Relaxed structures from a DFT study of Ti substituting for Ru at the coincidence interface of RuAl(110) with Ti-terminated TiN(111)

They can include metastable forms and reference structures, such as a clean host or a free molecule. Learned potentials proposed many of the starting structures, and made any amorphous part.

A periodic cell (Al78N63Ru77Ti85), relaxed in r2SCAN with the first 68 atoms held:
303
Lattice="-2.9827 8.4365 0 -17.8964 -4.2182 0 0.049 0.2962 22.4024" pbc="T T T"
N -12.57 -0.913 18.349
N -15.535 -0.338 18.343
N -14.607 4.693 18.337
N -14.542 -3.151 18.364
N -17.485 -2.55 18.403
N -9.612 -1.518 18.416
N -18.515 0.248 18.357
N -7.617 0.705 18.439
N -10.617 1.309 18.4
N -13.598 1.882 18.378
N -16.556 2.457 18.387
N -19.497 3.048 18.406
N -8.658 3.514 18.415
N -11.647 4.104 18.364
N -3.623 5.074 18.389
N -6.622 5.694 18.447
N -4.571 7.875 18.431
N -4.587 0.071 18.464
N -2.596 2.283 18.455
N -5.631 2.909 18.454
N -9.627 6.313 18.472
Ti -12.896 -2.577 19.523
Ti -15.791 -1.997 19.533
Ti -11.995 2.434 19.497
Ti -0.883 2.808 19.515
Ti -14.958 3.036 19.514
Ti -12.997 5.222 19.54
Ti -4.922 6.165 19.546
Ti -7.98 -0.923 19.558
Ti -10.929 -0.317 19.562
Ti -13.887 0.222 19.587
Ti -2.849 0.608 19.623
Ti -16.855 0.752 19.596
Ti -5.904 1.201 19.615
Ti -8.972 1.828 19.593
Ti -3.946 3.429 19.582
Ti -17.883 3.623 19.553
Ti -7.011 4.033 19.61
Ti -10.038 4.619 19.611
Ti -1.94 5.539 19.564
Ti -7.95 6.827 19.589
Ti -2.895 8.449 19.572
Ru -15.34 4.634 21.64
Ru -18.453 4.808 21.649
Ru -12.335 0.42 21.672
Ru -9.36 0.365 21.673
Ru -15.378 0.53 21.69
Ru -18.414 0.641 21.697
Ru -0.652 0.641 21.748
Ru -12.19 4.625 21.726
Ru -3.452 4.836 21.716
Ru -6.486 0.363 21.788
Ru -9.165 4.659 21.817
Ru -6.302 4.822 21.774
Al -10.859 -1.746 21.929
Al -13.932 -1.593 21.899
Al -17.003 -1.483 21.92
Ru -3.638 0.549 21.852
Al -13.752 2.548 21.922
Al -10.732 2.527 21.921
Al -16.845 2.63 21.941
Al -7.798 2.546 21.99
Al -4.996 2.647 22.024
Al -2.088 2.718 21.974
Al -19.919 2.755 21.967
Al -10.791 6.669 22.092
Al -4.99 6.977 22.1
Al -7.888 6.814 22.215
Al -16.962 -3.954 1.524
Ru -15.445 -1.881 1.533
Ru -12.419 -1.932 1.524
Al -16.936 0.243 1.513
Al -13.91 0.187 1.492
Al -10.905 0.157 1.505
Ru -15.395 2.306 1.538
Al -16.895 4.432 1.453
Al -13.887 4.38 1.502
Ru -9.429 -1.962 1.602
Ru -18.442 -1.84 1.587
Al -7.96 0.175 1.598
Al -5.043 0.223 1.645
Al -2.039 0.273 1.613
Ru -12.385 2.272 1.555
Ru -9.415 2.279 1.6
Ru -6.468 2.317 1.642
Ru -18.423 2.357 1.558
Ru -3.513 2.359 1.631
Al -10.887 4.364 1.596
Al -4.963 4.455 1.629
Al -2.03 4.483 1.55
Ru -3.509 6.595 1.638
Al -7.903 4.408 1.664
Ru -9.445 6.491 1.733
Ru -6.462 6.568 1.741
Al -13.909 -1.895 3.642
Ru -15.42 0.203 3.607
Ru -12.412 0.199 3.609
Ru -18.355 4.437 3.566
Ru -15.407 4.417 3.614
Al -16.921 -1.894 3.683
Al -10.934 -1.914 3.683
Ru -18.422 0.218 3.658
Ru -9.441 0.195 3.672
Ru -6.484 0.205 3.742
Ru -3.539 0.223 3.689
Ru -0.513 0.23 3.689
Al -19.89 2.338 3.726
Al -16.907 2.305 3.665
Al -13.919 2.303 3.658
Al -10.924 2.306 3.702
Ru -12.43 4.405 3.664
Ru -9.447 4.411 3.732
Ru -6.454 4.439 3.75
Ru -3.479 4.453 3.726
Al -7.95 2.318 3.763
Al -4.991 2.338 3.778
Al -2.007 2.327 3.752
Al -10.955 6.523 3.781
Al -7.968 6.529 3.838
Al -4.958 6.553 3.819
Al -19.726 4.427 5.592
Al -16.919 0.177 5.714
Al -13.918 0.212 5.671
Al -10.928 0.222 5.732
Al -2.133 0.219 5.684
Al -16.901 4.417 5.728
Ru -15.389 -1.904 5.752
Ru -12.418 -1.895 5.764
Ru -9.459 -1.882 5.837
Al -7.964 0.228 5.83
Ru -18.395 2.29 5.811
Ru -15.425 2.313 5.764
Ru -12.438 2.336 5.774
Ru -9.461 2.342 5.842
Al -13.935 4.433 5.753
Al -10.962 4.446 5.808
Al -1.987 4.409 5.817
Ru -18.386 -2.064 5.947
Al -4.982 0.219 5.861
Ru -6.476 2.331 5.896
Ru -3.499 2.327 5.873
Al -7.973 4.44 5.851
Al -4.974 4.447 5.858
Ru -6.473 6.536 5.904
Ru -9.47 6.556 5.9
Ru -3.468 6.689 6.022
Ti -0.425 0.153 7.736
Al -13.88 -1.901 7.831
Ru -15.39 0.225 7.784
Ru -12.436 0.258 7.776
Al -13.966 2.366 7.849
Al -10.948 -1.865 7.909
Al -16.734 -1.844 7.899
Ru -18.347 0.108 7.891
Ru -9.472 0.268 7.909
Al -16.921 2.297 7.895
Al -10.999 2.383 7.911
Ru -18.496 4.387 7.887
Ru -15.442 4.438 7.873
Ru -12.471 4.474 7.914
Ru -6.467 0.243 7.99
Ru -3.362 0.182 7.98
Al -19.762 2.144 8.018
Al -4.961 2.304 8.028
Al -8.011 2.35 8.005
Al -2.054 2.359 7.991
Ru -6.513 4.404 7.98
Ru -3.489 4.417 7.959
Ru -9.505 4.474 7.956
Al -5.055 6.417 8.05
Al -10.975 6.591 8.003
Al -7.975 6.556 8.022
Al -13.926 0.234 9.71
Al -16.822 0.052 9.846
Al -11.043 0.369 9.819
Al -1.926 4.283 9.947
Al -16.852 4.379 9.888
Al -14.038 4.497 9.923
Al -4.902 0.201 10.01
Al -7.995 0.349 9.985
Al -5.006 4.401 9.991
Al -11.101 4.518 9.994
Al -8.099 4.487 9.999
Ru -18.208 -2.088 10.095
Ru -15.199 -1.948 10.064
Ru -12.365 -1.762 10.125
Al -1.876 0.073 10.067
Ru -15.524 2.227 10.143
Ru -12.663 2.389 10.1
Al -19.682 4.286 10.06
Ru -9.49 -1.757 10.243
Ru -18.366 2.152 10.2
Ru -9.651 2.412 10.188
Ru -3.427 6.413 10.192
Ru -6.47 6.5 10.238
Ru -9.498 6.628 10.244
Ru -3.377 2.244 10.27
Ru -6.503 2.399 10.275
Ti -12.95 -2.583 12.301
Ti -16.007 -1.996 12.295
Ti -13.887 0.229 12.329
Ti -11.797 2.436 12.308
Ti -1.044 2.815 12.306
Ti -14.821 3.024 12.306
Ti -12.865 5.227 12.321
Ti -1.998 5.741 12.343
Ti -4.981 6.304 12.327
Ti -7.957 6.831 12.338
Ti -7.926 -1.066 12.353
Ti -10.874 -0.458 12.356
Ti -3.072 0.61 12.407
Ti -16.909 0.904 12.381
Ti -5.959 1.192 12.393
Ti -8.838 1.832 12.375
Ti -3.953 3.428 12.376
Ti -17.891 3.641 12.357
Ti -6.878 4.02 12.404
Ti -9.844 4.62 12.42
Ti -3.071 8.467 12.424
N -12.209 0.742 13.443
N -16.263 -3.661 13.477
N -11.237 -2.085 13.476
N -14.269 -1.451 13.452
N -17.268 -0.816 13.47
N -9.242 0.136 13.499
N -1.376 1.176 13.515
N -15.21 1.364 13.473
N -18.218 1.984 13.528
N -13.178 3.541 13.501
N -2.332 4.006 13.501
N -16.204 4.149 13.465
N -5.282 4.597 13.533
N -8.24 5.171 13.54
N -11.221 5.745 13.516
N -6.286 -0.471 13.569
N -4.316 1.77 13.558
N -7.23 2.362 13.579
N -10.189 2.951 13.551
N -3.323 6.805 13.563
N -6.304 7.388 13.58
Ti -14.588 -3.133 14.648
Ti -17.567 -2.515 14.684
Ti -9.574 -1.545 14.702
Ti -12.573 -0.93 14.675
Ti -15.573 -0.321 14.669
Ti -18.569 0.299 14.693
Ti -7.614 0.675 14.743
Ti -10.568 1.274 14.691
Ti -13.541 1.862 14.658
Ti -2.64 2.298 14.721
Ti -16.533 2.492 14.682
Ti -19.527 3.113 14.713
Ti -11.565 4.093 14.726
Ti -14.567 4.7 14.674
Ti -3.639 5.133 14.718
Ti -6.615 5.708 14.729
Ti -9.579 6.295 14.735
Ti -4.645 0.084 14.779
Ti -5.606 2.892 14.762
Ti -8.572 3.497 14.767
Ti -4.633 7.931 14.756
N -12.906 -2.605 15.909
N -15.885 -2.003 15.923
N -10.921 -0.391 15.935
N -13.902 0.206 15.91
N -16.881 0.807 15.928
N -11.911 2.413 15.935
N -14.893 3.014 15.917
N -17.874 3.626 15.934
N -12.909 5.235 15.937
N -7.934 -0.99 15.981
N -2.972 0.625 15.997
N -5.95 1.224 16.01
N -8.928 1.82 15.979
N -0.977 2.824 15.954
N -3.963 3.431 15.984
N -6.944 4.041 16.002
N -9.926 4.641 15.982
N -1.97 5.636 15.957
N -4.956 6.247 15.99
N -7.936 6.848 16.008
N -2.965 8.454 15.963
Ti -14.213 -1.464 17.146
Ti -13.266 3.557 17.15
Ti -11.241 -2.058 17.171
Ti -17.206 -0.875 17.168
Ti -6.283 -0.451 17.242
Ti -9.281 0.164 17.214
Ti -12.26 0.759 17.183
Ti -1.291 1.14 17.23
Ti -15.222 1.345 17.19
Ti -18.197 1.921 17.198
Ti -7.271 2.355 17.242
Ti -10.273 2.962 17.191
Ti -2.312 3.942 17.207
Ti -16.231 4.162 17.157
Ti -5.304 4.564 17.239
Ti -19.194 4.759 17.195
Ti -11.268 5.78 17.224
Ti -3.27 6.755 17.216
Ti -6.265 7.377 17.248
Ti -4.267 1.755 17.273
Ti -8.297 5.193 17.26

A periodic cell (Al78N63Ru77Ti85), relaxed in r2SCAN with the first 68 atoms held:
303
Lattice="-2.9827 8.4365 0 -17.8964 -4.2182 0 0.049 0.2962 22.4024" pbc="T T T"
N -12.57 -0.913 18.349
N -15.535 -0.338 18.343
N -14.607 4.693 18.337
N -14.542 -3.151 18.364
N -17.485 -2.55 18.403
N -9.612 -1.518 18.416
N -18.515 0.248 18.357
N -7.617 0.705 18.439
N -10.617 1.309 18.4
N -13.598 1.882 18.378
N -16.556 2.457 18.387
N -19.497 3.048 18.406
N -8.658 3.514 18.415
N -11.647 4.104 18.364
N -3.623 5.074 18.389
N -6.622 5.694 18.447
N -4.571 7.875 18.431
N -4.587 0.071 18.464
N -2.596 2.283 18.455
N -5.631 2.909 18.454
N -9.627 6.313 18.472
Ti -12.896 -2.577 19.523
Ti -15.791 -1.997 19.533
Ti -11.995 2.434 19.497
Ti -0.883 2.808 19.515
Ti -14.958 3.036 19.514
Ti -12.997 5.222 19.54
Ti -4.922 6.165 19.546
Ti -7.98 -0.923 19.558
Ti -10.929 -0.317 19.562
Ti -13.887 0.222 19.587
Ti -2.849 0.608 19.623
Ti -16.855 0.752 19.596
Ti -5.904 1.201 19.615
Ti -8.972 1.828 19.593
Ti -3.946 3.429 19.582
Ti -17.883 3.623 19.553
Ti -7.011 4.033 19.61
Ti -10.038 4.619 19.611
Ti -1.94 5.539 19.564
Ti -7.95 6.827 19.589
Ti -2.895 8.449 19.572
Ru -15.34 4.634 21.64
Ru -18.453 4.808 21.649
Ru -12.335 0.42 21.672
Ru -9.36 0.365 21.673
Ru -15.378 0.53 21.69
Ru -18.414 0.641 21.697
Ru -0.652 0.641 21.748
Ru -12.19 4.625 21.726
Ru -3.452 4.836 21.716
Ru -6.486 0.363 21.788
Ru -9.165 4.659 21.817
Ru -6.302 4.822 21.774
Al -10.859 -1.746 21.929
Al -13.932 -1.593 21.899
Al -17.003 -1.483 21.92
Ru -3.638 0.549 21.852
Al -13.752 2.548 21.922
Al -10.732 2.527 21.921
Al -16.845 2.63 21.941
Al -7.798 2.546 21.99
Al -4.996 2.647 22.024
Al -2.088 2.718 21.974
Al -19.919 2.755 21.967
Al -10.791 6.669 22.092
Al -4.99 6.977 22.1
Al -7.888 6.814 22.215
Al -16.952 -3.948 1.53
Ru -15.446 -1.876 1.534
Ru -12.427 -1.937 1.524
Al -13.909 0.19 1.488
Al -10.927 0.159 1.479
Al -16.933 0.25 1.503
Ru -15.397 2.311 1.541
Al -16.919 4.436 1.484
Al -13.888 4.383 1.504
Al -2.032 4.486 1.543
Ru -9.431 -1.959 1.602
Ru -18.439 -1.834 1.585
Al -7.949 0.18 1.594
Al -2.027 0.271 1.594
Ru -12.387 2.277 1.553
Ru -9.417 2.284 1.598
Ru -6.463 2.319 1.645
Ru -18.426 2.365 1.559
Ru -3.508 2.358 1.632
Al -10.884 4.37 1.604
Al -4.969 4.453 1.629
Ru -3.505 6.601 1.635
Al -5.023 0.22 1.666
Al -7.904 4.408 1.671
Ru -9.442 6.494 1.735
Ru -6.459 6.563 1.738
Al -13.923 -1.898 3.646
Ru -18.412 0.233 3.64
Ru -15.42 0.215 3.604
Ru -12.426 0.202 3.608
Ru -9.487 0.2 3.613
Ru -18.402 4.444 3.631
Ru -15.418 4.42 3.615
Al -16.917 -1.883 3.679
Al -10.949 -1.915 3.681
Ru -6.472 0.214 3.742
Ru -3.449 0.228 3.691
Ru -0.5 0.237 3.687
Al -19.894 2.338 3.722
Al -16.916 2.328 3.655
Al -13.913 2.318 3.659
Al -10.935 2.327 3.709
Al -1.998 2.343 3.74
Ru -12.429 4.42 3.665
Ru -9.437 4.425 3.744
Ru -3.486 4.445 3.709
Al -7.953 2.317 3.77
Al -4.979 2.326 3.789
Ru -6.459 4.427 3.766
Al -10.95 6.537 3.786
Al -7.96 6.544 3.845
Al -4.952 6.542 3.808
Al -16.916 0.202 5.703
Al -13.924 0.22 5.676
Al -10.939 0.238 5.723
Al -8.119 0.232 5.656
Al -4.823 0.218 5.708
Al -16.904 4.432 5.734
Al -13.939 4.44 5.746
Ru -18.384 -1.914 5.82
Ru -15.407 -1.905 5.758
Ru -12.43 -1.883 5.767
Ru -9.475 -1.879 5.833
Al -1.974 0.205 5.825
Ru -18.389 2.311 5.798
Ru -15.433 2.322 5.755
Ru -12.447 2.347 5.781
Al -19.875 4.421 5.773
Al -1.981 4.422 5.785
Al -10.96 4.472 5.814
Ru -3.464 2.325 5.878
Ru -9.464 2.367 5.85
Al -7.965 4.448 5.877
Al -4.966 4.41 5.864
Ru -6.448 6.528 5.899
Ru -3.459 6.528 5.869
Ru -9.463 6.718 6.034
Ru -6.471 2.172 6.053
Al -13.881 -1.897 7.837
Ru -15.421 0.186 7.774
Ti -6.484 0.244 7.783
Ru -12.431 0.263 7.783
Al -13.993 2.335 7.847
Al -16.856 -1.949 7.89
Al -10.947 -1.854 7.913
Ru -18.366 0.16 7.871
Ru -0.465 0.165 7.929
Ru -9.377 0.288 7.911
Al -16.914 2.305 7.89
Al -10.994 2.394 7.915
Ru -18.37 4.407 7.881
Ru -15.425 4.443 7.868
Ru -12.499 4.445 7.919
Ru -3.539 0.204 7.968
Al -19.835 2.295 7.967
Al -1.946 2.275 7.978
Ru -6.458 4.411 7.988
Ru -3.425 4.438 7.958
Ru -9.518 4.526 7.964
Al -11.093 6.504 8.021
Al -7.865 6.472 8.044
Al -4.952 6.518 8.006
Al -4.845 2.413 8.063
Al -8.096 2.481 8.056
Al -13.942 0.236 9.701
Al -16.842 0.077 9.816
Al -11.016 0.381 9.808
Al -19.746 4.345 9.942
Al -16.837 4.409 9.893
Al -14.046 4.499 9.935
Al -1.863 0.11 9.989
Al -1.894 4.314 9.953
Al -4.963 4.432 9.988
Al -11.117 4.528 10.004
Al -8.103 4.534 10.009
Ru -15.21 -1.93 10.065
Ru -12.36 -1.741 10.13
Al -4.835 0.212 10.096
Al -8.051 0.394 10.065
Ru -15.532 2.229 10.142
Ru -12.669 2.382 10.097
Ru -18.2 -2.019 10.165
Ru -9.486 -1.758 10.244
Ru -18.376 2.229 10.201
Ru -9.655 2.454 10.202
Ru -3.414 6.432 10.221
Ru -6.443 6.51 10.23
Ru -9.497 6.718 10.17
Ru -3.364 2.27 10.269
Ru -6.499 2.415 10.25
Ti -12.951 -2.583 12.301
Ti -16.008 -1.99 12.293
Ti -13.892 0.227 12.326
Ti -11.804 2.436 12.307
Ti -1.047 2.823 12.346
Ti -14.828 3.021 12.309
Ti -17.892 3.627 12.333
Ti -12.87 5.226 12.331
Ti -4.979 6.296 12.332
Ti -7.949 6.829 12.336
Ti -7.932 -1.065 12.366
Ti -10.879 -0.454 12.355
Ti -3.058 0.612 12.396
Ti -16.92 0.889 12.368
Ti -5.968 1.184 12.389
Ti -8.846 1.83 12.4
Ti -3.951 3.43 12.378
Ti -6.883 4.016 12.395
Ti -9.851 4.613 12.433
Ti -2.002 5.736 12.356
Ti -3.059 8.464 12.402
N -12.214 0.741 13.443
N -11.24 -2.084 13.477
N -14.27 -1.452 13.452
N -17.268 -0.821 13.486
N -9.244 0.133 13.507
N -1.368 1.167 13.517
N -15.218 1.36 13.469
N -18.215 1.98 13.527
N -13.182 3.539 13.502
N -2.339 4.008 13.513
N -16.208 4.146 13.462
N -5.284 4.594 13.532
N -19.243 4.772 13.461
N -8.239 5.168 13.539
N -11.224 5.744 13.521
N -6.284 -0.473 13.567
N -4.317 1.765 13.551
N -7.231 2.361 13.577
N -10.195 2.953 13.557
N -3.323 6.806 13.563
N -6.306 7.39 13.573
Ti -14.588 -3.135 14.644
Ti -17.566 -2.522 14.688
Ti -9.576 -1.546 14.703
Ti -12.575 -0.932 14.674
Ti -15.575 -0.322 14.669
Ti -18.57 0.3 14.703
Ti -7.613 0.673 14.75
Ti -10.574 1.274 14.696
Ti -13.544 1.862 14.658
Ti -2.643 2.295 14.726
Ti -16.536 2.49 14.678
Ti -19.526 3.114 14.708
Ti -11.568 4.092 14.729
Ti -14.57 4.7 14.676
Ti -3.641 5.131 14.721
Ti -6.618 5.707 14.725
Ti -9.579 6.294 14.734
Ti -4.644 0.084 14.774
Ti -5.609 2.892 14.757
Ti -8.572 3.5 14.77
Ti -4.632 7.929 14.752
N -12.907 -2.606 15.909
N -15.884 -2.005 15.923
N -10.922 -0.392 15.936
N -13.904 0.206 15.91
N -16.881 0.806 15.928
N -11.914 2.412 15.936
N -14.896 3.013 15.916
N -17.874 3.625 15.932
N -12.912 5.235 15.939
N -7.934 -0.992 15.982
N -2.972 0.622 15.995
N -5.949 1.224 16.009
N -8.929 1.82 15.981
N -0.977 2.822 15.956
N -3.965 3.429 15.985
N -6.943 4.04 16.001
N -9.926 4.641 15.983
N -1.971 5.637 15.959
N -4.959 6.248 15.989
N -7.936 6.847 16.006
N -2.965 8.451 15.962
Ti -14.214 -1.466 17.145
Ti -11.242 -2.058 17.173
Ti -17.206 -0.876 17.168
Ti -6.282 -0.451 17.242
Ti -9.281 0.164 17.216
Ti -12.261 0.758 17.184
Ti -1.291 1.139 17.229
Ti -15.222 1.345 17.19
Ti -18.198 1.921 17.199
Ti -7.271 2.355 17.243
Ti -10.273 2.962 17.193
Ti -13.266 3.556 17.151
Ti -2.313 3.941 17.21
Ti -16.231 4.162 17.156
Ti -5.304 4.565 17.238
Ti -19.194 4.759 17.194
Ti -11.269 5.78 17.225
Ti -3.27 6.755 17.216
Ti -6.265 7.377 17.249
Ti -4.268 1.754 17.272
Ti -8.296 5.193 17.26

A periodic cell (Al78N63Ru77Ti85), relaxed in r2SCAN with the first 68 atoms held:
303
Lattice="-2.9827 8.4365 0 -17.8964 -4.2182 0 0.049 0.2962 22.4024" pbc="T T T"
N -12.57 -0.913 18.349
N -15.535 -0.338 18.343
N -14.607 4.693 18.337
N -14.542 -3.151 18.364
N -17.485 -2.55 18.403
N -9.612 -1.518 18.416
N -18.515 0.248 18.357
N -7.617 0.705 18.439
N -10.617 1.309 18.4
N -13.598 1.882 18.378
N -16.556 2.457 18.387
N -19.497 3.048 18.406
N -8.658 3.514 18.415
N -11.647 4.104 18.364
N -3.623 5.074 18.389
N -6.622 5.694 18.447
N -4.571 7.875 18.431
N -4.587 0.071 18.464
N -2.596 2.283 18.455
N -5.631 2.909 18.454
N -9.627 6.313 18.472
Ti -12.896 -2.577 19.523
Ti -15.791 -1.997 19.533
Ti -11.995 2.434 19.497
Ti -0.883 2.808 19.515
Ti -14.958 3.036 19.514
Ti -12.997 5.222 19.54
Ti -4.922 6.165 19.546
Ti -7.98 -0.923 19.558
Ti -10.929 -0.317 19.562
Ti -13.887 0.222 19.587
Ti -2.849 0.608 19.623
Ti -16.855 0.752 19.596
Ti -5.904 1.201 19.615
Ti -8.972 1.828 19.593
Ti -3.946 3.429 19.582
Ti -17.883 3.623 19.553
Ti -7.011 4.033 19.61
Ti -10.038 4.619 19.611
Ti -1.94 5.539 19.564
Ti -7.95 6.827 19.589
Ti -2.895 8.449 19.572
Ru -15.34 4.634 21.64
Ru -18.453 4.808 21.649
Ru -12.335 0.42 21.672
Ru -9.36 0.365 21.673
Ru -15.378 0.53 21.69
Ru -18.414 0.641 21.697
Ru -0.652 0.641 21.748
Ru -12.19 4.625 21.726
Ru -3.452 4.836 21.716
Ru -6.486 0.363 21.788
Ru -9.165 4.659 21.817
Ru -6.302 4.822 21.774
Al -10.859 -1.746 21.929
Al -13.932 -1.593 21.899
Al -17.003 -1.483 21.92
Ru -3.638 0.549 21.852
Al -13.752 2.548 21.922
Al -10.732 2.527 21.921
Al -16.845 2.63 21.941
Al -7.798 2.546 21.99
Al -4.996 2.647 22.024
Al -2.088 2.718 21.974
Al -19.919 2.755 21.967
Al -10.791 6.669 22.092
Al -4.99 6.977 22.1
Al -7.888 6.814 22.215
Al -16.955 -3.956 1.539
Ru -15.445 -1.884 1.53
Ru -12.425 -1.938 1.526
Al -16.914 0.242 1.477
Al -13.909 0.185 1.488
Al -10.91 0.152 1.505
Ru -15.395 2.31 1.539
Al -16.919 4.432 1.489
Al -13.888 4.379 1.5
Al -2.041 4.48 1.537
Ru -9.429 -1.965 1.601
Ru -18.442 -1.846 1.585
Al -7.956 0.173 1.601
Al -2.048 0.267 1.632
Ru -12.386 2.269 1.555
Ru -9.419 2.272 1.597
Ru -6.465 2.309 1.644
Ru -18.424 2.358 1.561
Ru -3.511 2.351 1.633
Al -10.887 4.363 1.595
Al -7.92 4.403 1.632
Al -4.964 4.454 1.613
Ru -3.507 6.6 1.64
Al -5.012 0.219 1.686
Ru -9.444 6.492 1.731
Ru -6.462 6.571 1.74
Al -13.93 -1.914 3.644
Ru -18.375 0.218 3.583
Ru -15.417 0.202 3.6
Ru -12.423 0.189 3.611
Ru -18.406 4.425 3.632
Ru -15.409 4.418 3.614
Al -16.91 -1.911 3.683
Al -10.938 -1.918 3.677
Ru -9.45 0.186 3.669
Ru -6.478 0.206 3.746
Ru -0.514 0.22 3.704
Al -19.898 2.324 3.73
Al -16.905 2.324 3.659
Al -13.919 2.302 3.658
Al -10.929 2.3 3.704
Al -2.012 2.329 3.75
Ru -12.432 4.401 3.662
Ru -9.45 4.409 3.727
Ru -6.501 4.43 3.693
Ru -3.494 4.44 3.708
Ru -3.49 0.233 3.773
Al -7.964 2.302 3.76
Al -4.98 2.327 3.791
Al -10.954 6.523 3.778
Al -4.964 6.547 3.821
Al -7.969 6.55 3.836
Al -1.843 4.409 5.619
Al -16.915 0.183 5.696
Al -13.934 0.199 5.676
Al -10.938 0.219 5.728
Al -16.899 4.416 5.729
Al -13.934 4.424 5.75
Al -5.123 4.427 5.701
Ru -18.387 -1.943 5.825
Ru -15.407 -1.924 5.763
Ru -12.425 -1.9 5.759
Ru -9.47 -1.891 5.83
Al -7.977 0.217 5.82
Ru -18.384 2.299 5.8
Ru -15.426 2.305 5.762
Ru -12.448 2.328 5.776
Ru -9.466 2.338 5.844
Al -19.878 4.387 5.781
Al -10.963 4.438 5.806
Al -7.977 4.439 5.848
Al -4.982 0.234 5.879
Al -1.988 0.196 5.86
Ru -6.49 2.317 5.892
Ru -9.475 6.549 5.898
Ru -6.479 6.553 5.901
Ru -3.483 2.469 6.041
Ru -3.471 6.36 6.008
Al -13.876 -1.9 7.834
Ru -15.44 0.173 7.779
Ru -12.45 0.25 7.776
Al -13.989 2.332 7.85
Ti -3.448 4.392 7.763
Al -16.864 -1.968 7.893
Al -10.95 -1.873 7.906
Ru -18.48 0.133 7.88
Ru -0.441 0.103 7.937
Ru -9.486 0.263 7.898
Al -16.916 2.285 7.894
Al -11.004 2.374 7.91
Ru -18.346 4.418 7.887
Ru -15.42 4.43 7.867
Ru -12.475 4.455 7.911
Ru -6.518 0.196 7.989
Ru -3.488 0.221 8.001
Al -1.852 2.147 8.033
Al -19.739 2.355 7.987
Al -8.003 2.357 8.004
Ru -6.411 4.429 7.962
Ru -9.498 4.463 7.958
Al -7.979 6.547 8.02
Al -10.998 6.561 7.999
Al -5.064 6.59 8.033
Al -5.092 2.219 8.067
Al -13.952 0.223 9.7
Al -16.867 0.059 9.806
Al -11.047 0.364 9.815
Al -16.826 4.398 9.901
Al -14.036 4.486 9.923
Al -1.834 0.061 10.013
Al -4.958 0.187 10.031
Al -8.028 0.33 9.981
Al -19.732 4.324 9.951
Al -1.856 4.255 10.041
Al -11.111 4.499 9.993
Al -8.074 4.478 9.985
Ru -15.215 -1.94 10.062
Ru -12.366 -1.763 10.125
Ru -15.54 2.208 10.146
Ru -12.675 2.371 10.097
Al -5.084 4.403 10.054
Ru -3.428 6.316 10.148
Ru -18.197 -2.062 10.183
Ru -9.501 -1.774 10.239
Ru -18.39 2.213 10.207
Ru -3.391 2.238 10.249
Ru -9.654 2.407 10.183
Ru -6.479 6.522 10.23
Ru -9.513 6.596 10.247
Ru -6.53 2.371 10.275
Ti -12.951 -2.581 12.303
Ti -16.001 -1.99 12.295
Ti -13.885 0.232 12.325
Ti -11.797 2.438 12.304
Ti -14.825 3.022 12.305
Ti -17.893 3.632 12.34
Ti -12.866 5.229 12.32
Ti -4.979 6.3 12.323
Ti -7.952 6.84 12.337
Ti -7.922 -1.065 12.356
Ti -10.871 -0.453 12.356
Ti -3.057 0.619 12.376
Ti -16.914 0.89 12.364
Ti -5.954 1.205 12.408
Ti -8.836 1.839 12.375
Ti -1.034 2.825 12.372
Ti -3.945 3.447 12.366
Ti -6.882 4.033 12.419
Ti -9.842 4.625 12.413
Ti -1.995 5.729 12.368
Ti -3.053 8.469 12.407
N -12.208 0.743 13.442
N -11.236 -2.083 13.475
N -14.266 -1.449 13.453
N -17.26 -0.819 13.49
N -9.24 0.14 13.497
N -1.367 1.167 13.518
N -15.214 1.362 13.468
N -4.307 1.776 13.55
N -18.21 1.982 13.529
N -10.189 2.954 13.549
N -13.178 3.541 13.498
N -2.333 4.01 13.522
N -16.204 4.148 13.462
N -5.28 4.602 13.536
N -19.241 4.774 13.465
N -8.241 5.178 13.54
N -11.219 5.747 13.515
N -6.284 -0.465 13.567
N -7.228 2.367 13.582
N -3.322 6.808 13.55
N -6.299 7.399 13.571
Ti -14.587 -3.134 14.646
Ti -17.558 -2.521 14.695
Ti -9.573 -1.542 14.7
Ti -12.571 -0.929 14.675
Ti -15.571 -0.32 14.669
Ti -18.564 0.304 14.71
Ti -7.613 0.68 14.744
Ti -10.567 1.276 14.69
Ti -13.54 1.863 14.657
Ti -2.644 2.298 14.724
Ti -16.531 2.492 14.678
Ti -19.524 3.114 14.711
Ti -11.565 4.095 14.724
Ti -14.565 4.701 14.673
Ti -3.64 5.134 14.719
Ti -6.613 5.713 14.73
Ti -9.576 6.299 14.734
Ti -4.63 7.931 14.749
Ti -4.641 0.088 14.774
Ti -5.604 2.899 14.763
Ti -8.57 3.501 14.768
N -12.904 -2.605 15.908
N -15.881 -2.003 15.925
N -10.92 -0.39 15.934
N -13.9 0.208 15.91
N -16.878 0.808 15.929
N -11.911 2.415 15.934
N -14.893 3.014 15.915
N -17.872 3.626 15.933
N -12.908 5.236 15.936
N -7.934 -0.989 15.981
N -2.97 0.625 15.994
N -5.947 1.226 16.008
N -8.928 1.822 15.979
N -0.976 2.822 15.958
N -3.962 3.432 15.985
N -6.943 4.044 16.002
N -9.925 4.643 15.981
N -1.969 5.639 15.961
N -4.956 6.25 15.99
N -7.934 6.851 16.006
N -2.963 8.451 15.962
Ti -14.212 -1.465 17.145
Ti -13.266 3.558 17.149
Ti -11.24 -2.057 17.171
Ti -17.204 -0.875 17.171
Ti -6.282 -0.449 17.242
Ti -9.281 0.164 17.214
Ti -12.259 0.76 17.183
Ti -1.29 1.14 17.23
Ti -15.221 1.345 17.189
Ti -18.195 1.923 17.2
Ti -7.27 2.356 17.242
Ti -10.272 2.963 17.19
Ti -2.312 3.942 17.21
Ti -16.23 4.163 17.156
Ti -5.304 4.566 17.239
Ti -19.193 4.758 17.194
Ti -11.268 5.781 17.224
Ti -3.269 6.755 17.215
Ti -6.265 7.379 17.248
Ti -4.268 1.755 17.273
Ti -8.297 5.195 17.26
